Relaxed structures from a DFT study of N2 adsorbed on Al/Sc-terminated Al3Sc(111)

They can include metastable forms and reference structures, such as a clean host or a free molecule. Learned potentials proposed many of the starting structures, and made any amorphous part.

A slab (Al48N2Sc16), relaxed in rev-vdW-DF2 with the first 32 atoms held:
66
Lattice="11.5808 0 0 -5.7904 10.0292 0 0 0 22.5" pbc="T T F"
Sc 0 0 6
Al 2.895 0 6
Sc 5.79 0 6
Al 8.686 0 6
Al -1.448 2.507 6
Al 1.448 2.507 6
Al 4.343 2.507 6
Al 7.238 2.507 6
Sc -2.895 5.015 6
Al 0 5.015 6
Sc 2.895 5.015 6
Al 5.79 5.015 6
Al -4.343 7.522 6
Al -1.448 7.522 6
Al 1.448 7.522 6
Al 4.343 7.522 6
Al 1.448 0.836 8.364
Al 4.343 0.836 8.364
Al 7.238 0.836 8.364
Al 10.133 0.836 8.364
Sc 0 3.343 8.364
Al 2.895 3.343 8.364
Sc 5.79 3.343 8.364
Al 8.686 3.343 8.364
Al -1.448 5.85 8.364
Al 1.448 5.85 8.364
Al 4.343 5.85 8.364
Al 7.238 5.85 8.364
Sc -2.895 8.358 8.364
Al 0 8.358 8.364
Sc 2.895 8.358 8.364
Al 5.79 8.358 8.364
Sc 2.891 1.674 10.718
Sc 8.68 1.675 10.721
Sc -0.005 6.689 10.717
Sc 5.786 6.689 10.718
Al -0.004 1.707 10.771
Al 5.786 1.708 10.771
Al -1.428 4.167 10.765
Al 1.419 4.167 10.778
Al 4.357 4.17 10.773
Al 7.205 4.164 10.771
Al -2.899 6.722 10.77
Al 2.892 6.716 10.778
Al -4.322 9.181 10.766
Al -1.48 9.178 10.769
Al 1.467 9.182 10.765
Al 4.31 9.179 10.771
Sc 5.787 0.002 13.058
Sc 11.578 0.002 13.058
Sc 2.891 5.017 13.119
Sc 8.682 5.017 13.058
Al -1.431 2.527 13.241
Al 1.422 2.51 13.237
Al 4.369 2.52 13.221
Al -0.017 4.986 13.221
Al 5.792 4.986 13.221
Al -4.326 7.541 13.241
Al 4.328 7.542 13.237
Al 1.464 7.551 13.221
Al -2.903 10.005 13.241
Al 2.887 10.004 13.242
Al 7.221 2.517 13.258
Al -1.466 7.532 13.253
N 2.893 5.014 15.397
N 2.893 5.013 16.51

A slab (Al48N2Sc16), relaxed in rev-vdW-DF2 with the first 32 atoms held:
66
Lattice="11.5808 0 0 -5.7904 10.0292 0 0 0 22.5" pbc="T T F"
Sc 0 0 6
Al 2.895 0 6
Sc 5.79 0 6
Al 8.686 0 6
Al -1.448 2.507 6
Al 1.448 2.507 6
Al 4.343 2.507 6
Al 7.238 2.507 6
Sc -2.895 5.015 6
Al 0 5.015 6
Sc 2.895 5.015 6
Al 5.79 5.015 6
Al -4.343 7.522 6
Al -1.448 7.522 6
Al 1.448 7.522 6
Al 4.343 7.522 6
Al 1.448 0.836 8.364
Al 4.343 0.836 8.364
Al 7.238 0.836 8.364
Al 10.133 0.836 8.364
Sc 0 3.343 8.364
Al 2.895 3.343 8.364
Sc 5.79 3.343 8.364
Al 8.686 3.343 8.364
Al -1.448 5.85 8.364
Al 1.448 5.85 8.364
Al 4.343 5.85 8.364
Al 7.238 5.85 8.364
Sc -2.895 8.358 8.364
Al 0 8.358 8.364
Sc 2.895 8.358 8.364
Al 5.79 8.358 8.364
Al 0.034 1.685 10.675
Sc 2.92 1.661 10.718
Al -1.421 4.21 10.675
Al 7.187 4.181 10.73
Sc -0.001 6.719 10.726
Sc 5.77 6.675 10.687
Al 4.319 9.163 10.724
Al 5.807 1.695 10.774
Al 1.422 4.168 10.8
Al 4.365 4.162 10.763
Al -2.914 6.688 10.787
Al 2.889 6.72 10.767
Al -4.359 9.186 10.777
Al -1.517 9.158 10.753
Al 1.468 9.206 10.771
Sc 8.738 1.712 11.137
Sc 2.915 5.026 13.045
Sc -0.115 9.97 13.038
Sc 11.383 0.16 13.05
Al -0.88 2.836 13.059
Sc 8.722 4.765 13.053
Al 5.789 4.981 13.201
Al -1.576 7.489 13.236
Al 4.319 7.55 13.199
Al 7.184 7.502 13.219
Al -2.991 9.941 13.219
Al 4.271 2.497 13.297
Al 1.394 7.476 13.309
N 9.523 1.318 13.424
Al 6.898 2.438 13.396
Al 1.632 2.478 13.354
N 8.79 2.583 13.417
Al 0.066 5.185 13.372
Al 2.663 9.782 13.4

A slab (Al48N2Sc16), relaxed in rev-vdW-DF2 with the first 32 atoms held:
66
Lattice="11.5808 0 0 -5.7904 10.0292 0 0 0 22.5" pbc="T T F"
Sc 0 0 6
Al 2.895 0 6
Sc 5.79 0 6
Al 8.686 0 6
Al -1.448 2.507 6
Al 1.448 2.507 6
Al 4.343 2.507 6
Al 7.238 2.507 6
Sc -2.895 5.015 6
Al 0 5.015 6
Sc 2.895 5.015 6
Al 5.79 5.015 6
Al -4.343 7.522 6
Al -1.448 7.522 6
Al 1.448 7.522 6
Al 4.343 7.522 6
Al 1.448 0.836 8.364
Al 4.343 0.836 8.364
Al 7.238 0.836 8.364
Al 10.133 0.836 8.364
Sc 0 3.343 8.364
Al 2.895 3.343 8.364
Sc 5.79 3.343 8.364
Al 8.686 3.343 8.364
Al -1.448 5.85 8.364
Al 1.448 5.85 8.364
Al 4.343 5.85 8.364
Al 7.238 5.85 8.364
Sc -2.895 8.358 8.364
Al 0 8.358 8.364
Sc 2.895 8.358 8.364
Al 5.79 8.358 8.364
Sc 2.862 1.657 10.664
Al 5.783 1.69 10.695
Al 4.347 4.173 10.689
Sc -0.006 6.685 10.728
Al -0.019 1.704 10.764
Sc 8.671 1.673 10.757
Al -1.402 4.165 10.763
Al 1.441 4.183 10.796
Al 7.211 4.169 10.783
Al -2.891 6.74 10.766
Al 2.881 6.7 10.826
Sc 5.774 6.682 10.759
Al -4.331 9.168 10.758
Al -1.444 9.191 10.799
Al 1.443 9.18 10.82
Al 4.296 9.175 10.778
Al 4.009 2.317 12.966
Sc -2.764 5.085 13.04
Sc 5.771 10.022 13.051
Sc 5.794 0.286 13.236
Al 1.323 2.506 13.222
Sc 3.142 4.879 13.224
Al 4.325 7.548 13.239
Al -2.958 9.926 13.21
Al 2.904 10.003 13.227
Al -1.394 2.571 13.296
Al 7.433 2.678 13.296
Al 0.115 5.045 13.305
Al 6.041 5.101 13.309
Al -4.266 7.542 13.31
Al -1.36 7.611 13.316
Al 1.505 7.555 13.326
N 5.624 2.386 13.982
N 4.885 3.68 13.973

A slab (Al48N2Sc16), relaxed in rev-vdW-DF2 with the first 32 atoms held:
66
Lattice="11.5808 0 0 -5.7904 10.0292 0 0 0 22.5" pbc="T T F"
Sc 0 0 6
Al 2.895 0 6
Sc 5.79 0 6
Al 8.686 0 6
Al -1.448 2.507 6
Al 1.448 2.507 6
Al 4.343 2.507 6
Al 7.238 2.507 6
Sc -2.895 5.015 6
Al 0 5.015 6
Sc 2.895 5.015 6
Al 5.79 5.015 6
Al -4.343 7.522 6
Al -1.448 7.522 6
Al 1.448 7.522 6
Al 4.343 7.522 6
Al 1.448 0.836 8.364
Al 4.343 0.836 8.364
Al 7.238 0.836 8.364
Al 10.133 0.836 8.364
Sc 0 3.343 8.364
Al 2.895 3.343 8.364
Sc 5.79 3.343 8.364
Al 8.686 3.343 8.364
Al -1.448 5.85 8.364
Al 1.448 5.85 8.364
Al 4.343 5.85 8.364
Al 7.238 5.85 8.364
Sc -2.895 8.358 8.364
Al 0 8.358 8.364
Sc 2.895 8.358 8.364
Al 5.79 8.358 8.364
Sc 2.894 1.663 10.727
Al -1.266 4.224 10.744
Sc 0.012 6.713 10.729
Sc 5.775 6.713 10.727
Al 0.022 1.693 10.786
Al 5.769 1.694 10.788
Sc 8.689 1.672 10.808
Al 1.457 4.162 10.789
Al 4.326 4.163 10.782
Al 7.038 4.212 10.757
Al 2.895 6.723 10.786
Al -2.895 6.778 10.766
Al -4.318 9.188 10.752
Al -1.478 9.188 10.757
Al 1.474 9.178 10.786
Al 4.312 9.176 10.784
N 8.68 3.675 11.581
N 8.689 2.836 12.764
Sc 2.897 5 13.077
Sc -2.891 5.054 13.132
Sc -0.022 9.971 13.068
Sc 5.817 9.967 13.071
Al 0.052 4.962 13.243
Al 5.737 4.965 13.245
Al -4.317 7.55 13.244
Al 1.506 2.486 13.273
Al 4.296 2.499 13.267
Al -1.468 7.549 13.264
Al 1.462 7.49 13.284
Al 4.339 7.48 13.273
Al -2.895 9.973 13.257
Al -1.173 2.363 13.397
Al 6.97 2.368 13.403
Al 2.895 9.903 13.393
